Relaxed surfaces of Ni5BeB2 (I4/mcm)

Miller indices refer to the conventional cell with roughly a = 5.4 Å, c = 9.7 Å. A slab's termination, or an adsorbate's site, needn't be the most stable one. Unless it was free, the lattice is the bulk crystal's, which may come from another functional.

A (001) slab (16 B, 8 Be and 40 Ni atoms), relaxed in r2SCAN:
64
Lattice="7.6123 0 0 0 7.6123 0 0 0 23.6167" pbc="T T F"
Be 0 0 7.134
Be 3.806 0 7.134
Ni 1.903 0.533 8.072
Ni 4.384 1.861 8.091
Ni 7.034 1.861 8.091
Ni 1.903 3.141 8.076
Ni 5.709 4.472 8.076
Ni 0.578 5.751 8.091
Ni 3.228 5.751 8.091
Ni 5.709 7.08 8.072
B 5.709 2.877 9.295
B 1.903 4.735 9.295
B 5.709 0.989 9.392
B 0.964 1.927 9.358
B 2.843 1.927 9.358
Ni 0 3.806 9.372
Ni 3.806 3.806 9.372
B 4.77 5.686 9.358
B 6.649 5.686 9.358
B 1.903 6.623 9.392
Ni 0 0 9.463
Ni 3.806 0 9.463
Ni 1.903 0.684 10.751
Ni 4.457 1.925 10.764
Ni 6.962 1.925 10.764
Ni 1.903 3.186 10.784
Ni 5.709 4.427 10.784
Ni 0.651 5.687 10.764
Ni 3.156 5.687 10.764
Ni 5.709 6.928 10.751
Be 0 0 11.81
Be 3.806 0 11.81
Be 0 3.806 11.807
Be 3.806 3.806 11.807
Ni 5.709 0.621 12.833
Ni 1.903 6.992 12.833
Ni 0.651 1.881 12.853
Ni 3.156 1.881 12.853
Ni 5.709 3.122 12.866
Ni 1.903 4.49 12.866
Ni 4.457 5.731 12.853
Ni 6.962 5.731 12.853
Ni 0 0 14.245
Ni 3.806 0 14.245
B 1.903 2.817 14.225
Ni 0 3.806 14.154
Ni 3.806 3.806 14.154
B 5.709 4.796 14.225
B 1.903 0.929 14.321
B 4.77 1.88 14.259
B 6.649 1.88 14.259
B 0.964 5.733 14.259
B 2.843 5.733 14.259
B 5.709 6.683 14.321
Ni 5.709 0.666 15.54
Ni 0.578 1.945 15.525
Ni 3.228 1.945 15.525
Ni 5.709 3.273 15.545
Ni 1.903 4.339 15.545
Ni 4.384 5.667 15.525
Ni 7.034 5.667 15.525
Ni 1.903 6.947 15.54
Be 0 3.806 16.483
Be 3.806 3.806 16.483

A (001) slab with Cl added as an adsorbate (16 B, 8 Be, 1 Cl and 40 Ni atoms), relaxed in r2SCAN with the first 34 atoms held:
65
Lattice="7.6123 0 0 0 7.6123 0 0 0 23.6167" pbc="T T F"
Be 0 0 5.884
Be 3.806 0 5.884
Ni 1.903 0.533 6.822
Ni 4.384 1.861 6.841
Ni 7.034 1.861 6.841
Ni 1.903 3.141 6.826
Ni 5.709 4.472 6.826
Ni 0.578 5.751 6.841
Ni 3.228 5.751 6.841
Ni 5.709 7.08 6.822
B 5.709 2.877 8.045
B 1.903 4.735 8.045
B 5.709 0.989 8.142
B 0.964 1.927 8.108
B 2.843 1.927 8.108
Ni 0 3.806 8.122
Ni 3.806 3.806 8.122
B 4.77 5.686 8.108
B 6.649 5.686 8.108
B 1.903 6.623 8.142
Ni 0 0 8.213
Ni 3.806 0 8.213
Ni 1.903 0.684 9.501
Ni 4.457 1.925 9.514
Ni 6.962 1.925 9.514
Ni 1.903 3.186 9.534
Ni 5.709 4.427 9.534
Ni 0.651 5.687 9.514
Ni 3.156 5.687 9.514
Ni 5.709 6.928 9.501
Be 0 0 10.56
Be 3.806 0 10.56
Be 0 3.806 10.557
Be 3.806 3.806 10.557
Ni 5.706 0.638 11.576
Ni 0.671 1.878 11.6
Ni 3.165 1.891 11.602
Ni 5.685 3.135 11.621
Ni 1.938 4.496 11.608
Ni 4.424 5.703 11.616
Ni 6.931 5.743 11.592
Ni 1.9 7.003 11.579
Ni 0.016 3.819 12.863
Ni 3.811 0.005 12.988
Ni 7.606 0.007 12.993
B 4.744 1.884 13.045
B 6.634 1.883 12.996
B 1.919 2.817 12.999
Ni 3.792 3.751 13.002
B 5.697 4.793 12.973
B 2.842 5.743 13.004
B 0.952 5.751 12.975
B 1.905 0.94 13.07
B 5.694 6.681 13.056
Ni 5.709 0.648 14.289
Ni 0.552 1.973 14.263
Ni 5.768 3.288 14.269
Ni 1.872 4.394 14.259
Ni 4.373 5.653 14.282
Ni 7.029 5.666 14.258
Ni 1.903 6.957 14.289
Ni 3.154 1.853 14.4
Be 0.015 3.834 15.239
Be 3.782 3.827 15.413
Cl 3.631 2.436 16.721

A (001) slab with Cl added as an adsorbate (16 B, 8 Be, 1 Cl and 40 Ni atoms), relaxed in r2SCAN with the first 34 atoms held:
65
Lattice="7.6123 0 0 0 7.6123 0 0 0 23.6167" pbc="T T F"
Be 0 0 5.884
Be 3.806 0 5.884
Ni 1.903 0.533 6.822
Ni 4.384 1.861 6.841
Ni 7.034 1.861 6.841
Ni 1.903 3.141 6.826
Ni 5.709 4.472 6.826
Ni 0.578 5.751 6.841
Ni 3.228 5.751 6.841
Ni 5.709 7.08 6.822
B 5.709 2.877 8.045
B 1.903 4.735 8.045
B 5.709 0.989 8.142
B 0.964 1.927 8.108
B 2.843 1.927 8.108
Ni 0 3.806 8.122
Ni 3.806 3.806 8.122
B 4.77 5.686 8.108
B 6.649 5.686 8.108
B 1.903 6.623 8.142
Ni 0 0 8.213
Ni 3.806 0 8.213
Ni 1.903 0.684 9.501
Ni 4.457 1.925 9.514
Ni 6.962 1.925 9.514
Ni 1.903 3.186 9.534
Ni 5.709 4.427 9.534
Ni 0.651 5.687 9.514
Ni 3.156 5.687 9.514
Ni 5.709 6.928 9.501
Be 0 0 10.56
Be 3.806 0 10.56
Be 0 3.806 10.557
Be 3.806 3.806 10.557
Ni 5.704 0.624 11.58
Ni 0.663 1.881 11.598
Ni 3.161 1.885 11.599
Ni 5.7 3.12 11.608
Ni 1.912 4.493 11.608
Ni 4.452 5.727 11.599
Ni 6.949 5.731 11.598
Ni 1.908 6.989 11.58
Ni 0 3.806 12.897
Ni 3.806 3.806 12.949
Ni 0 0 12.985
Ni 3.806 0 13.009
B 4.763 1.88 13.022
B 6.646 1.88 13.002
B 1.909 2.822 12.978
B 5.703 4.79 12.978
B 0.967 5.732 13.002
B 2.85 5.732 13.022
B 1.909 0.93 13.067
B 5.704 6.682 13.067
Ni 5.718 0.662 14.293
Ni 0.575 1.947 14.269
Ni 3.211 1.954 14.279
Ni 5.713 3.264 14.28
Ni 1.9 4.348 14.28
Ni 4.401 5.659 14.279
Ni 7.037 5.665 14.269
Ni 1.894 6.951 14.293
Be 0 3.806 15.24
Be 3.806 3.806 15.587
Cl 3.806 3.806 17.429

A (001) slab with Cl added as an adsorbate (16 B, 8 Be, 1 Cl and 40 Ni atoms), relaxed in r2SCAN with the first 34 atoms held:
65
Lattice="7.6123 0 0 0 7.6123 0 0 0 23.6167" pbc="T T F"
Be 0 0 5.884
Be 3.806 0 5.884
Ni 1.903 0.533 6.822
Ni 4.384 1.861 6.841
Ni 7.034 1.861 6.841
Ni 1.903 3.141 6.826
Ni 5.709 4.472 6.826
Ni 0.578 5.751 6.841
Ni 3.228 5.751 6.841
Ni 5.709 7.08 6.822
B 5.709 2.877 8.045
B 1.903 4.735 8.045
B 5.709 0.989 8.142
B 0.964 1.927 8.108
B 2.843 1.927 8.108
Ni 0 3.806 8.122
Ni 3.806 3.806 8.122
B 4.77 5.686 8.108
B 6.649 5.686 8.108
B 1.903 6.623 8.142
Ni 0 0 8.213
Ni 3.806 0 8.213
Ni 1.903 0.684 9.501
Ni 4.457 1.925 9.514
Ni 6.962 1.925 9.514
Ni 1.903 3.186 9.534
Ni 5.709 4.427 9.534
Ni 0.651 5.687 9.514
Ni 3.156 5.687 9.514
Ni 5.709 6.928 9.501
Be 0 0 10.56
Be 3.806 0 10.56
Be 0 3.806 10.557
Be 3.806 3.806 10.557
Ni 5.709 0.615 11.575
Ni 0.635 1.899 11.612
Ni 3.171 1.899 11.612
Ni 5.709 3.117 11.613
Ni 1.903 4.472 11.629
Ni 4.45 5.722 11.595
Ni 6.969 5.722 11.595
Ni 1.903 6.97 11.577
Ni 3.824 3.835 12.935
Ni 7.595 3.835 12.935
B 5.709 6.671 12.95
B 1.903 0.925 13.03
B 4.78 1.864 13.016
B 6.639 1.864 13.016
B 1.903 2.819 12.969
B 5.709 4.779 12.968
B 0.959 5.716 13.035
B 2.848 5.716 13.035
Ni 3.808 7.594 12.962
Ni 7.61 7.594 12.962
Ni 5.709 0.621 14.308
Ni 0.594 1.932 14.254
Ni 3.212 1.932 14.254
Ni 5.709 3.234 14.286
Ni 1.903 4.328 14.313
Ni 1.903 6.965 14.277
Ni 4.407 5.676 14.358
Ni 7.011 5.676 14.358
Be 0.015 3.764 15.224
Be 3.792 3.764 15.224
Cl 5.709 6.708 16.041

A (102) slab (20 B, 10 Be and 50 Ni atoms), relaxed in r2SCAN:
80
Lattice="5.3827 0 0 0 14.4486 0 0 0 22.0573" pbc="T T F"
B 3.444 0.503 7.116
B 1.938 7.728 7.116
Ni 1.797 5.663 7.167
Ni 3.586 12.887 7.167
Ni 4.409 2.194 7.348
Ni 0.974 9.418 7.348
Be 2.629 3.564 7.433
Ni 5.346 7.22 7.409
Be 2.753 10.789 7.433
Ni 0.037 14.444 7.409
B 3.362 6.764 7.642
B 2.021 13.988 7.642
Ni 4.356 4.959 7.678
Ni 1.026 12.184 7.678
Ni 1.929 1.529 7.932
Ni 3.454 8.754 7.932
B 0.592 5.71 8.734
B 4.79 12.934 8.734
Ni 0.864 3.638 8.775
Ni 4.519 10.862 8.775
Ni 3.649 0.192 9.131
Ni 1.734 7.416 9.131
Be 0.027 1.592 9.163
Be 5.356 8.817 9.163
Ni 2.638 5.188 9.318
Ni 2.744 12.413 9.318
Ni 3.578 2.964 9.426
Ni 1.805 10.188 9.426
Ni 4.415 6.79 9.601
Ni 0.968 14.014 9.601
B 4.658 4.718 9.672
B 0.724 11.942 9.672
Ni 1.791 1.652 10.573
B 1.998 3.727 10.584
Ni 3.592 8.876 10.573
B 3.385 10.952 10.584
Ni 0.802 5.478 10.825
Ni 4.58 12.702 10.825
Ni 0 3.214 11.029
Be 2.675 6.826 11.029
Ni 0 10.438 11.029
Be 2.708 14.05 11.029
Ni 4.58 0.949 11.233
Ni 0.802 8.174 11.233
B 3.385 2.7 11.474
Ni 3.592 4.775 11.484
B 1.998 9.924 11.474
Ni 1.791 11.999 11.484
B 0.724 1.709 12.385
B 4.658 8.934 12.385
Ni 4.415 6.862 12.456
Ni 0.968 14.086 12.456
Ni 1.805 3.463 12.631
Ni 3.578 10.688 12.631
Ni 2.744 1.239 12.739
Ni 2.638 8.463 12.739
Be 5.356 4.835 12.894
Ni 1.734 6.236 12.926
Be 0.027 12.059 12.894
Ni 3.649 13.46 12.926
B 4.79 0.717 13.323
Ni 4.519 2.789 13.282
B 0.592 7.941 13.323
Ni 0.864 10.014 13.282
Ni 3.454 4.898 14.125
Ni 1.929 12.122 14.125
Ni 1.026 1.468 14.379
B 3.362 6.888 14.416
Ni 4.356 8.692 14.379
B 2.021 14.112 14.416
Be 2.753 2.863 14.624
Ni 5.346 6.432 14.649
Be 2.629 10.087 14.624
Ni 0.037 13.656 14.649
Ni 0.974 4.233 14.71
Ni 4.409 11.458 14.71
Ni 3.586 0.765 14.89
B 1.938 5.924 14.941
Ni 1.797 7.989 14.89
B 3.444 13.148 14.941

A (102) slab with Cl added as an adsorbate (40 B, 20 Be, 1 Cl and 100 Ni atoms), relaxed in r2SCAN with the first 84 atoms held:
161
Lattice="10.7655 0 0 0 14.4486 0 0 0 22.0573" pbc="T T F"
B 3.444 0.503 5.866
B 8.827 0.503 5.866
Ni 1.797 5.663 5.917
Ni 7.18 5.663 5.917
B 1.938 7.728 5.866
B 7.321 7.728 5.866
Ni 3.586 12.887 5.917
Ni 8.969 12.887 5.917
Ni 4.409 2.194 6.098
Ni 9.792 2.194 6.098
Ni 0.974 9.418 6.098
Ni 6.357 9.418 6.098
Be 2.629 3.564 6.183
Be 8.012 3.564 6.183
Ni 5.346 7.22 6.159
Ni 10.728 7.22 6.159
Be 2.753 10.789 6.183
Be 8.136 10.789 6.183
Ni 0.037 14.444 6.159
Ni 5.42 14.444 6.159
Ni 4.356 4.959 6.428
Ni 9.739 4.959 6.428
B 3.362 6.764 6.392
B 8.744 6.764 6.392
Ni 1.026 12.184 6.428
Ni 6.409 12.184 6.428
B 2.021 13.988 6.392
B 7.404 13.988 6.392
Ni 1.929 1.529 6.682
Ni 7.311 1.529 6.682
Ni 3.454 8.754 6.682
Ni 8.837 8.754 6.682
Ni 0.864 3.638 7.525
Ni 6.247 3.638 7.525
B 0.592 5.71 7.484
B 5.975 5.71 7.484
Ni 4.519 10.862 7.525
Ni 9.902 10.862 7.525
B 4.79 12.934 7.484
B 10.173 12.934 7.484
Ni 3.649 0.192 7.881
Ni 9.031 0.192 7.881
Be 0.027 1.592 7.913
Be 5.409 1.592 7.913
Ni 1.734 7.416 7.881
Ni 7.117 7.416 7.881
Be 5.356 8.817 7.913
Be 10.739 8.817 7.913
Ni 2.638 5.188 8.068
Ni 8.021 5.188 8.068
Ni 2.744 12.413 8.068
Ni 8.127 12.413 8.068
Ni 3.578 2.964 8.176
Ni 8.961 2.964 8.176
Ni 1.805 10.188 8.176
Ni 7.188 10.188 8.176
B 4.658 4.718 8.422
B 10.041 4.718 8.422
Ni 4.415 6.79 8.351
Ni 9.797 6.79 8.351
B 0.724 11.942 8.422
B 6.107 11.942 8.422
Ni 0.968 14.014 8.351
Ni 6.351 14.014 8.351
Ni 1.791 1.652 9.323
Ni 7.173 1.652 9.323
B 1.998 3.727 9.334
B 7.38 3.727 9.334
Ni 3.592 8.876 9.323
Ni 8.975 8.876 9.323
B 3.385 10.952 9.334
B 8.768 10.952 9.334
Ni 0.802 5.478 9.575
Ni 6.185 5.478 9.575
Ni 4.58 12.702 9.575
Ni 9.963 12.702 9.575
Ni 0 3.214 9.779
Ni 5.383 3.214 9.779
Be 2.675 6.826 9.779
Be 8.057 6.826 9.779
Ni 0 10.438 9.779
Ni 5.383 10.438 9.779
Be 2.708 14.05 9.779
Be 8.091 14.05 9.779
Ni 9.962 0.948 9.98
Ni 4.579 0.95 9.984
Ni 0.82 8.182 9.99
Ni 6.179 8.175 9.99
B 3.383 2.693 10.222
B 8.769 2.696 10.221
Ni 3.59 4.765 10.229
Ni 8.974 4.775 10.232
B 2.004 9.92 10.233
B 7.383 9.922 10.222
Ni 1.794 11.996 10.225
Ni 7.178 12 10.231
B 0.723 1.701 11.135
B 6.11 1.707 11.134
B 10.047 8.932 11.141
Ni 4.415 6.851 11.19
Ni 9.81 6.861 11.195
B 4.657 8.935 11.158
Ni 0.963 14.077 11.194
Ni 6.349 14.083 11.202
Ni 1.802 3.453 11.377
Ni 7.194 3.455 11.379
Ni 3.572 10.668 11.402
Ni 8.96 10.679 11.384
Ni 2.737 1.229 11.488
Ni 8.127 1.229 11.49
Ni 2.652 8.461 11.529
Ni 8.025 8.453 11.486
Be 5.36 4.819 11.635
Be 10.738 4.825 11.639
Be 0.022 12.052 11.64
Be 5.417 12.055 11.618
Ni 7.119 6.228 11.673
Ni 1.727 6.254 11.685
Ni 9.018 13.444 11.678
Ni 3.667 13.464 11.672
Ni 4.514 2.773 12.027
Ni 9.902 2.776 12.029
Ni 0.868 10.01 12.028
Ni 6.264 10.01 12.017
B 4.794 0.717 12.078
B 10.169 0.702 12.066
B 0.596 7.949 12.093
B 5.97 7.939 12.076
Ni 1.939 12.138 12.832
Ni 3.454 4.847 12.872
Ni 8.833 4.878 12.872
Ni 7.293 12.114 12.897
B 3.345 6.821 13.03
Ni 1.016 1.451 13.132
Ni 6.412 1.473 13.131
Ni 9.733 8.67 13.132
B 8.736 6.868 13.155
Ni 4.407 8.669 13.167
B 2.018 14.108 13.165
B 7.409 14.111 13.156
Be 2.737 2.833 13.374
Be 8.143 2.849 13.375
Ni 5.332 6.394 13.378
Ni 10.712 6.392 13.391
Be 8.01 10.071 13.378
Ni 4.465 11.501 13.429
Ni 0.035 13.639 13.39
Ni 5.432 13.679 13.407
Ni 0.943 4.182 13.462
Ni 6.35 4.207 13.459
Be 2.572 10.145 13.485
Ni 9.787 11.444 13.461
Ni 3.583 0.759 13.643
Ni 8.976 0.753 13.641
Ni 7.17 7.963 13.637
B 1.927 5.846 13.673
B 7.314 5.901 13.682
Ni 1.796 7.891 13.703
B 8.825 13.136 13.691
B 3.445 13.151 13.685
Cl 3.006 9.207 15.201

A (102) slab with Cl added as an adsorbate (40 B, 20 Be, 1 Cl and 100 Ni atoms), relaxed in r2SCAN with the first 84 atoms held:
161
Lattice="10.7655 0 0 0 14.4486 0 0 0 22.0573" pbc="T T F"
B 3.444 0.503 5.866
B 8.827 0.503 5.866
Ni 1.797 5.663 5.917
Ni 7.18 5.663 5.917
B 1.938 7.728 5.866
B 7.321 7.728 5.866
Ni 3.586 12.887 5.917
Ni 8.969 12.887 5.917
Ni 4.409 2.194 6.098
Ni 9.792 2.194 6.098
Ni 0.974 9.418 6.098
Ni 6.357 9.418 6.098
Be 2.629 3.564 6.183
Be 8.012 3.564 6.183
Ni 5.346 7.22 6.159
Ni 10.728 7.22 6.159
Be 2.753 10.789 6.183
Be 8.136 10.789 6.183
Ni 0.037 14.444 6.159
Ni 5.42 14.444 6.159
Ni 4.356 4.959 6.428
Ni 9.739 4.959 6.428
B 3.362 6.764 6.392
B 8.744 6.764 6.392
Ni 1.026 12.184 6.428
Ni 6.409 12.184 6.428
B 2.021 13.988 6.392
B 7.404 13.988 6.392
Ni 1.929 1.529 6.682
Ni 7.311 1.529 6.682
Ni 3.454 8.754 6.682
Ni 8.837 8.754 6.682
Ni 0.864 3.638 7.525
Ni 6.247 3.638 7.525
B 0.592 5.71 7.484
B 5.975 5.71 7.484
Ni 4.519 10.862 7.525
Ni 9.902 10.862 7.525
B 4.79 12.934 7.484
B 10.173 12.934 7.484
Ni 3.649 0.192 7.881
Ni 9.031 0.192 7.881
Be 0.027 1.592 7.913
Be 5.409 1.592 7.913
Ni 1.734 7.416 7.881
Ni 7.117 7.416 7.881
Be 5.356 8.817 7.913
Be 10.739 8.817 7.913
Ni 2.638 5.188 8.068
Ni 8.021 5.188 8.068
Ni 2.744 12.413 8.068
Ni 8.127 12.413 8.068
Ni 3.578 2.964 8.176
Ni 8.961 2.964 8.176
Ni 1.805 10.188 8.176
Ni 7.188 10.188 8.176
B 4.658 4.718 8.422
B 10.041 4.718 8.422
Ni 4.415 6.79 8.351
Ni 9.797 6.79 8.351
B 0.724 11.942 8.422
B 6.107 11.942 8.422
Ni 0.968 14.014 8.351
Ni 6.351 14.014 8.351
Ni 1.791 1.652 9.323
Ni 7.173 1.652 9.323
B 1.998 3.727 9.334
B 7.38 3.727 9.334
Ni 3.592 8.876 9.323
Ni 8.975 8.876 9.323
B 3.385 10.952 9.334
B 8.768 10.952 9.334
Ni 0.802 5.478 9.575
Ni 6.185 5.478 9.575
Ni 4.58 12.702 9.575
Ni 9.963 12.702 9.575
Ni 0 3.214 9.779
Ni 5.383 3.214 9.779
Be 2.675 6.826 9.779
Be 8.057 6.826 9.779
Ni 0 10.438 9.779
Ni 5.383 10.438 9.779
Be 2.708 14.05 9.779
Be 8.091 14.05 9.779
Ni 4.571 0.954 9.979
Ni 9.959 0.95 9.985
Ni 0.794 8.171 9.987
Ni 6.209 8.184 9.986
B 3.383 2.7 10.221
B 8.765 2.699 10.221
Ni 3.592 4.775 10.23
Ni 8.974 4.776 10.234
B 2.002 9.921 10.215
B 7.389 9.93 10.238
Ni 1.788 11.998 10.232
Ni 7.174 12 10.226
B 0.723 1.712 11.135
B 6.103 1.711 11.132
B 4.668 8.94 11.134
Ni 4.426 6.862 11.19
Ni 9.789 6.861 11.222
B 10.043 8.948 11.155
Ni 0.967 14.088 11.193
Ni 6.337 14.09 11.188
Ni 1.806 3.464 11.38
Ni 7.188 3.46 11.38
Ni 3.577 10.684 11.382
Ni 8.965 10.704 11.403
Ni 2.739 1.239 11.492
Ni 8.12 1.23 11.488
Ni 2.648 8.454 11.486
Ni 8.04 8.479 11.522
Be 5.354 4.833 11.638
Be 10.737 4.827 11.64
Be 5.402 12.057 11.633
Ni 1.726 6.236 11.673
Ni 7.112 6.241 11.667
Be 0.028 12.06 11.665
Ni 9.035 13.447 11.68
Ni 3.647 13.462 11.674
Ni 4.514 2.79 12.028
Ni 9.892 2.787 12.028
Ni 0.894 10.02 11.999
B 4.784 0.719 12.068
B 10.172 0.72 12.072
B 0.595 7.947 12.068
B 5.974 7.941 12.062
Ni 6.257 10.017 12.057
Ni 7.297 12.162 12.833
Ni 3.447 4.89 12.868
Ni 8.833 4.886 12.876
Ni 1.938 12.127 12.874
Ni 1.023 1.48 13.132
Ni 6.397 1.479 13.128
B 3.354 6.882 13.148
B 8.719 6.869 13.089
Ni 4.36 8.68 13.131
Ni 9.79 8.673 13.175
B 2.024 14.121 13.162
B 7.396 14.141 13.155
Be 2.754 2.862 13.375
Be 8.125 2.863 13.376
Ni 5.327 6.409 13.393
Ni 10.723 6.403 13.398
Be 2.637 10.085 13.37
Ni 0.045 13.687 13.391
Ni 5.417 13.664 13.392
Ni 0.968 4.217 13.459
Ni 6.341 4.217 13.456
Be 7.969 10.138 13.474
Ni 4.415 11.463 13.457
Ni 9.781 11.535 13.536
Ni 3.589 0.771 13.642
Ni 8.97 0.789 13.644
Ni 1.79 7.976 13.634
Ni 7.138 7.951 13.633
B 1.936 5.912 13.682
B 7.309 5.901 13.678
B 3.446 13.154 13.692
B 8.812 13.204 13.698
Cl 9.2 9.918 15.102

A (102) slab with Cl added as an adsorbate (40 B, 20 Be, 1 Cl and 100 Ni atoms), relaxed in r2SCAN with the first 84 atoms held:
161
Lattice="10.7655 0 0 0 14.4486 0 0 0 22.0573" pbc="T T F"
B 3.444 0.503 5.866
B 8.827 0.503 5.866
Ni 1.797 5.663 5.917
Ni 7.18 5.663 5.917
B 1.938 7.728 5.866
B 7.321 7.728 5.866
Ni 3.586 12.887 5.917
Ni 8.969 12.887 5.917
Ni 4.409 2.194 6.098
Ni 9.792 2.194 6.098
Ni 0.974 9.418 6.098
Ni 6.357 9.418 6.098
Be 2.629 3.564 6.183
Be 8.012 3.564 6.183
Ni 5.346 7.22 6.159
Ni 10.728 7.22 6.159
Be 2.753 10.789 6.183
Be 8.136 10.789 6.183
Ni 0.037 14.444 6.159
Ni 5.42 14.444 6.159
Ni 4.356 4.959 6.428
Ni 9.739 4.959 6.428
B 3.362 6.764 6.392
B 8.744 6.764 6.392
Ni 1.026 12.184 6.428
Ni 6.409 12.184 6.428
B 2.021 13.988 6.392
B 7.404 13.988 6.392
Ni 1.929 1.529 6.682
Ni 7.311 1.529 6.682
Ni 3.454 8.754 6.682
Ni 8.837 8.754 6.682
Ni 0.864 3.638 7.525
Ni 6.247 3.638 7.525
B 0.592 5.71 7.484
B 5.975 5.71 7.484
Ni 4.519 10.862 7.525
Ni 9.902 10.862 7.525
B 4.79 12.934 7.484
B 10.173 12.934 7.484
Ni 3.649 0.192 7.881
Ni 9.031 0.192 7.881
Be 0.027 1.592 7.913
Be 5.409 1.592 7.913
Ni 1.734 7.416 7.881
Ni 7.117 7.416 7.881
Be 5.356 8.817 7.913
Be 10.739 8.817 7.913
Ni 2.638 5.188 8.068
Ni 8.021 5.188 8.068
Ni 2.744 12.413 8.068
Ni 8.127 12.413 8.068
Ni 3.578 2.964 8.176
Ni 8.961 2.964 8.176
Ni 1.805 10.188 8.176
Ni 7.188 10.188 8.176
B 4.658 4.718 8.422
B 10.041 4.718 8.422
Ni 4.415 6.79 8.351
Ni 9.797 6.79 8.351
B 0.724 11.942 8.422
B 6.107 11.942 8.422
Ni 0.968 14.014 8.351
Ni 6.351 14.014 8.351
Ni 1.791 1.652 9.323
Ni 7.173 1.652 9.323
B 1.998 3.727 9.334
B 7.38 3.727 9.334
Ni 3.592 8.876 9.323
Ni 8.975 8.876 9.323
B 3.385 10.952 9.334
B 8.768 10.952 9.334
Ni 0.802 5.478 9.575
Ni 6.185 5.478 9.575
Ni 4.58 12.702 9.575
Ni 9.963 12.702 9.575
Ni 0 3.214 9.779
Ni 5.383 3.214 9.779
Be 2.675 6.826 9.779
Be 8.057 6.826 9.779
Ni 0 10.438 9.779
Ni 5.383 10.438 9.779
Be 2.708 14.05 9.779
Be 8.091 14.05 9.779
Ni 4.533 0.969 10
Ni 9.963 0.961 9.972
Ni 0.805 8.176 9.984
Ni 6.187 8.174 9.984
B 3.37 2.709 10.23
B 8.761 2.698 10.219
Ni 3.596 4.778 10.231
Ni 8.976 4.776 10.232
B 1.998 9.924 10.221
B 7.38 9.922 10.223
Ni 1.787 11.999 10.229
Ni 7.173 11.997 10.228
B 6.1 1.713 11.127
B 4.658 8.934 11.136
B 10.044 8.938 11.136
B 0.718 1.722 11.167
Ni 4.416 6.862 11.204
Ni 9.796 6.866 11.203
Ni 0.944 14.075 11.224
Ni 6.337 14.089 11.181
Ni 1.793 3.485 11.382
Ni 7.188 3.459 11.381
Ni 3.575 10.691 11.38
Ni 8.961 10.689 11.374
Ni 2.69 1.247 11.534
Ni 8.131 1.221 11.517
Ni 2.642 8.464 11.49
Ni 8.023 8.465 11.491
Be 5.357 4.835 11.643
Be 10.736 4.848 11.648
Be 5.407 12.055 11.631
Ni 1.738 6.238 11.677
Ni 7.119 6.236 11.675
Be 0.036 12.063 11.669
Ni 3.664 13.471 11.664
Ni 9.073 13.468 11.681
B 10.16 0.73 12.038
Ni 4.51 2.791 12.026
Ni 9.881 2.809 11.992
Ni 0.871 10.016 12.032
Ni 6.243 10.009 12.03
B 4.792 0.72 12.068
B 0.594 7.943 12.074
B 5.977 7.939 12.074
Ni 3.455 4.902 12.878
Ni 8.837 4.899 12.877
Ni 1.941 12.125 12.878
Ni 7.298 12.112 12.853
B 2.074 14.117 13.044
Ni 6.398 1.469 13.121
Ni 4.361 8.691 13.133
Ni 9.743 8.701 13.131
B 7.429 14.121 13.079
Ni 1.003 1.474 13.231
B 3.364 6.892 13.163
B 8.745 6.892 13.159
Be 2.748 2.86 13.35
Be 8.131 2.863 13.367
Ni 5.349 6.431 13.397
Ni 10.727 6.444 13.401
Be 2.638 10.089 13.375
Be 8.012 10.087 13.372
Ni 5.441 13.649 13.389
Ni 6.356 4.233 13.46
Ni 0.975 4.253 13.465
Ni 9.795 11.436 13.465
Ni 4.424 11.454 13.457
Ni 0.048 13.67 13.473
Ni 3.624 0.758 13.642
Ni 1.799 7.995 13.641
Ni 7.179 7.989 13.642
B 8.81 13.104 13.638
Ni 8.984 0.773 13.691
B 1.942 5.934 13.695
B 7.325 5.924 13.691
B 3.464 13.146 13.677
Cl 10.68 0.925 15.219

A (114) slab (20 B, 10 Be and 50 Ni atoms), relaxed in r2SCAN:
80
Lattice="7.6123 0 0 3.8062 9.0091 0 0 0 24.1583" pbc="T T F"
Ni 5.785 1.994 7.324
B 5.572 4.003 7.598
Ni 9.707 6.551 7.744
Ni 0.536 0.99 7.941
Ni 3.803 3.132 7.927
Ni 7.578 3.46 7.946
Ni 3.195 0.799 7.974
Be 7.657 7.551 7.964
Be 3.901 7.776 7.999
B 8.26 5.409 8.067
Ni 4.192 5.432 8.164
B 1.895 2.414 8.343
Ni 6.455 5.624 8.306
Ni 9.524 8.8 8.564
Ni 2.015 4.347 8.859
B 4.739 1.59 8.97
B 6.657 1.648 9.036
Ni 5.71 7.787 9.158
B 1.887 0.828 9.47
Ni 5.668 3.399 9.584
Ni 8.273 6.602 9.864
Ni 3.227 6.704 9.929
Be 7.59 4.513 9.963
Ni 7.61 0.021 10.056
Ni 8.258 2.37 10.123
Be 3.819 4.505 10.087
Ni 7.643 8.941 10.073
Ni 3.179 2.311 10.156
Ni 5.693 5.634 10.646
B 9.517 8.194 10.559
Ni 5.693 1.265 10.843
B 4.784 7.43 11.062
B 6.67 7.404 11.054
Ni 9.5 4.506 11.275
Ni 1.911 0.217 11.486
B 9.522 6.587 11.549
Ni 6.966 3.474 11.914
Ni 4.433 3.445 11.957
Be 3.804 1.267 12.095
Be 7.615 1.31 12.063
Ni 3.806 5.793 12.079
Ni 7.612 5.793 12.079
Ni 8.259 8.112 12.244
Ni 10.791 8.141 12.201
B 5.702 4.999 12.61
Ni 1.895 2.36 12.672
Ni 5.725 7.08 12.883
B 2.828 4.156 13.096
B 8.554 4.182 13.105
Ni 5.726 1.312 13.315
Ni 9.531 5.953 13.512
B 5.708 3.392 13.599
Ni 3.161 0.207 14.035
Ni 0.627 0.266 14.002
Ni 3.808 2.556 14.103
Ni 7.581 2.645 14.085
Be 3.794 7.081 14.071
Ni 4.385 4.883 14.23
Be 7.634 7.073 14.196
Ni 6.951 4.984 14.295
Ni 9.556 8.187 14.575
B 1.92 1.748 14.688
Ni 1.903 3.799 15
B 4.762 0.929 15.123
B 6.679 0.987 15.188
Ni 5.598 7.239 15.299
Ni 5.701 2.786 15.594
B 1.911 0.163 15.815
Ni 8.77 5.962 15.852
Ni 3.421 6.154 15.994
B 6.965 6.177 16.092
Ni 3.27 1.587 16.217
Ni 8.223 1.778 16.184
Be 3.711 3.81 16.16
Be 7.567 4.035 16.194
Ni 7.647 8.126 16.212
Ni 3.81 8.454 16.231
Ni 5.518 5.035 16.414
B 9.652 7.583 16.561
Ni 5.634 0.583 16.834
